Relaxed surfaces of MgLi2SnSe4 (Aem2)

Miller indices refer to the conventional cell with roughly a = 8.4 Å, b = 8.4 Å, c = 11.5 Å. A slab's termination, or an adsorbate's site, needn't be the most stable one. Unless it was free, the lattice is the bulk crystal's, which may come from another functional.

A (111) slab (8 Li, 4 Mg, 16 Se and 4 Sn atoms), relaxed in r2SCAN+rVV10 with the first 12 atoms held:
32
Lattice="7.1251 0 0 2.1696 10.8093 0 0 0 24.7417" pbc="T T F"
Se 5.657 7.538 10.392
Li 6.86 9.686 11.025
Mg 2.134 4.245 11.069
Se 4.591 3.746 11.705
Se 2.05 9.071 11.699
Li 1.083 0.404 12.299
Li 5.73 5.986 12.442
Se 5.678 10.74 13.013
Se 8.156 5.389 13.056
Mg 4.612 2.114 13.711
Li 2.213 7.555 13.666
Se 7.068 1.599 14.332
Se 5.674 4.06 7.638
Se 3.362 9.375 7.616
Li 8.256 10.265 7.665
Li 2.053 0.711 8.585
Mg 6.759 5.949 8.818
Se 2.156 5.797 9.003
Se 4.462 0.493 9.108
Sn 5.694 2.613 9.657
Sn 3.219 8.031 9.733
Se 0.964 2.072 10.372
Se 4.553 7.031 14.435
Sn 1.187 3.782 15.041
Sn 5.68 9.197 15.046
Se 8.134 8.687 15.643
Se 3.519 3.179 15.738
Li 4.979 5.189 16.013
Mg 2.55 10.634 16.047
Se 7.121 4.532 17.103
Li 7.991 6.771 17.118
Se 4.706 10.155 17.145

A (100) slab (8 Li, 4 Mg, 16 Se and 4 Sn atoms), relaxed in r2SCAN+rVV10:
32
Lattice="7.1251 0 0 -2.1696 6.7867 0 0 0 31.1464" pbc="T T F"
Se -0.088 2.44 7.104
Li 2.233 2.979 7.36
Se -1.075 5.987 9.044
Sn -0.986 3.455 9.139
Se 3.691 2.61 9.29
Li 3.397 0.107 9.522
Mg 0.126 0.006 11.255
Se 0.076 2.589 11.364
Mg 2.521 3.383 11.42
Se 2.615 5.965 11.413
Se -0.963 6.001 13.441
Se 3.661 2.565 13.542
Sn 3.607 0.029 13.567
Li -1.042 3.43 13.552
Li 0 0.046 15.526
Se 0.158 2.535 15.59
Li 2.478 3.44 15.62
Se 2.636 5.928 15.557
Li 3.605 0.037 17.594
Sn -1.041 3.422 17.58
Se -0.986 5.959 17.605
Se 3.684 2.607 17.705
Se 0.137 2.572 19.734
Mg -2.126 6.776 19.726
Se 2.554 5.982 19.782
Mg 2.604 3.399 19.892
Li 5.875 3.501 21.625
Se -0.956 6.003 21.856
Sn 3.661 0.062 22.008
Se 3.572 2.594 22.103
Li 4.71 6.372 23.787
Se 2.39 5.833 24.042

A (111) slab (16 Li, 8 Mg, 32 Se and 8 Sn atoms), relaxed in r2SCAN+rVV10 with the first 24 atoms held:
64
Lattice="11.0249 0 0 -2.8042 13.9715 0 0 0 24.8846" pbc="T T F"
Se 7.101 2.923 10.535
Se 0.835 6.405 10.492
Se 5.699 9.909 10.535
Se -0.567 13.391 10.492
Li 9.444 2.166 11.167
Mg 3.18 5.729 11.212
Li 8.042 9.151 11.167
Mg 1.777 12.715 11.212
Se 3.174 3.222 11.848
Se 7.895 6.761 11.842
Se 1.772 10.208 11.848
Se 6.493 13.747 11.842
Li -0.793 6.003 12.442
Li -2.195 12.989 12.442
Li 5.594 2.545 12.585
Li 4.192 9.531 12.585
Se 5.486 0.05 13.199
Se 10.245 3.532 13.156
Se 4.084 7.036 13.199
Se 8.843 10.518 13.156
Li 6.441 6.303 13.809
Li 5.039 13.289 13.809
Mg 1.578 2.88 13.853
Mg 0.176 9.866 13.853
Se 3.619 2.126 7.733
Se 8.429 5.482 7.741
Li 2.52 11.449 7.663
Se 7.009 12.469 7.702
Li 10.308 0.858 7.79
Li 8.864 7.819 7.837
Se 2.306 9.042 7.786
Li -0.349 5.054 8.749
Li -1.811 12.087 8.818
Mg 5.704 1.675 8.945
Mg 4.411 8.424 9.024
Se 4.709 5.945 9.116
Se -0.049 2.655 9.216
Se -1.42 9.674 9.164
Se 3.363 13.127 9.177
Sn 2.267 1.898 9.838
Sn 7.118 5.401 9.896
Sn 0.839 8.862 9.891
Sn 5.784 12.385 9.899
Se 1.587 0.355 14.349
Se 0.212 7.342 14.374
Se 6.419 3.926 14.515
Se 5 10.878 14.515
Sn 8.719 3.124 15.213
Sn 2.562 6.556 15.212
Sn 7.331 10.24 15.209
Sn 1.159 13.599 15.263
Se 8.596 0.682 15.823
Se 2.511 4.14 15.845
Se 7.331 7.72 15.753
Se 1.069 11.138 15.804
Mg 9.542 6.553 16.081
Mg 8.077 13.681 16.093
Li 4.801 3.06 16.172
Li 3.344 10.239 16.257
Se 9.541 4.381 17.219
Se 3.095 7.915 17.221
Se 8.167 11.442 17.205
Se 4.454 0.903 17.259
Li 5.457 7.385 17.287

A (110) slab (16 Li, 8 Mg, 32 Se and 8 Sn atoms), relaxed in r2SCAN+rVV10:
64
Lattice="11.5087 0 0 0 11.8911 0 0 0 29.0231" pbc="T T F"
Li 8.517 8.959 7.834
Se 7.01 4.498 8.429
Se 10.069 7.232 8.512
Se 7.021 10.764 8.485
Se 10.186 1.389 8.564
Sn 8.426 5.951 9.891
Sn 8.692 11.875 9.955
Li 11.311 8.593 10.209
Mg 6.166 3.165 10.317
Li 6.058 9.451 10.313
Mg 11.043 2.789 10.414
Li 4.09 6.635 10.787
Se 6.802 7.343 11.343
Se 1.732 7.469 11.4
Se 1.454 1.496 11.493
Se 9.983 10.296 11.523
Se 4.18 10.562 11.508
Se 4.316 4.287 11.593
Se 9.89 4.654 11.6
Se 7.321 1.408 11.681
Li 0.117 6.06 12.83
Li 8.379 8.778 12.885
Mg 11.464 11.838 12.933
Sn 2.926 8.982 13.012
Mg 5.598 0.056 13.077
Sn 2.78 2.958 13.131
Li 5.78 5.836 13.097
Li 8.661 3.055 13.203
Se 1.325 4.527 14.409
Se 9.979 7.408 14.368
Se 10.137 1.437 14.547
Se 4.383 7.485 14.476
Se 1.377 10.386 14.514
Se 7.131 10.427 14.509
Se 7.079 4.395 14.614
Se 4.225 1.514 14.655
Li 2.907 5.866 15.82
Li 0.026 3.086 15.926
Sn 8.534 5.964 15.892
Mg 11.353 8.866 15.946
Sn 8.68 11.831 16.011
Li 2.625 0.144 16.138
Mg 5.71 8.975 16.09
Li 5.871 2.862 16.193
Se 1.567 7.513 17.342
Se 4.136 4.268 17.423
Se 10.071 4.634 17.43
Se 7.208 7.425 17.53
Se 9.934 10.251 17.515
Se 4.228 10.517 17.5
Se 7.487 1.453 17.623
Se 1.048 1.579 17.68
Li 9.844 2.287 18.236
Mg 5.289 6.133 18.61
Mg 0.412 5.757 18.706
Li 0.303 11.362 18.71
Li 5.557 0.328 18.814
Sn 2.672 2.971 19.132
Sn 2.938 8.938 19.068
Se 4.314 1.69 20.511
Se 4.432 7.533 20.459
Se 1.267 10.049 20.538
Se 1.255 4.424 20.594
Li 2.762 11.854 21.189

A (011) slab (8 Li, 4 Mg, 16 Se and 4 Sn atoms), relaxed in r2SCAN+rVV10 with the first 16 atoms held:
32
Lattice="7.1251 0 0 0 8.4132 0 0 0 25.411" pbc="T T F"
Mg 2.442 0 10.611
Sn 6.041 2.158 10.584
Li 2.521 4.207 10.553
Li 6.038 6.196 10.586
Se 1.318 2.138 11.41
Se 1.339 6.276 11.439
Se 4.899 8.402 11.418
Se 4.836 4.152 11.464
Li 4.999 4.207 13.947
Mg 4.92 0 14.004
Li 1.391 2.217 13.98
Sn 1.394 6.255 13.978
Se 0.251 0.011 14.812
Se 3.816 2.138 14.832
Se 3.795 6.276 14.803
Se 0.189 4.261 14.858
Sn 3.509 6.225 6.685
Li 0.072 4.232 7.571
Li 3.467 2.172 7.67
Mg 7.097 8.262 7.821
Se 5.958 2.084 8.028
Se 2.415 4.298 8.036
Se 5.834 6.19 8.021
Se 2.433 8.371 8.054
Se 6.66 5.176 16.986
Li 3.841 5.68 17.308
Mg 0.439 7.763 17.291
Sn 3.889 1.616 17.436
Se 2.783 7.869 18.202
Se 6.225 1.199 18.341
Li 0.581 3.201 18.294
Se 2.988 3.656 18.517
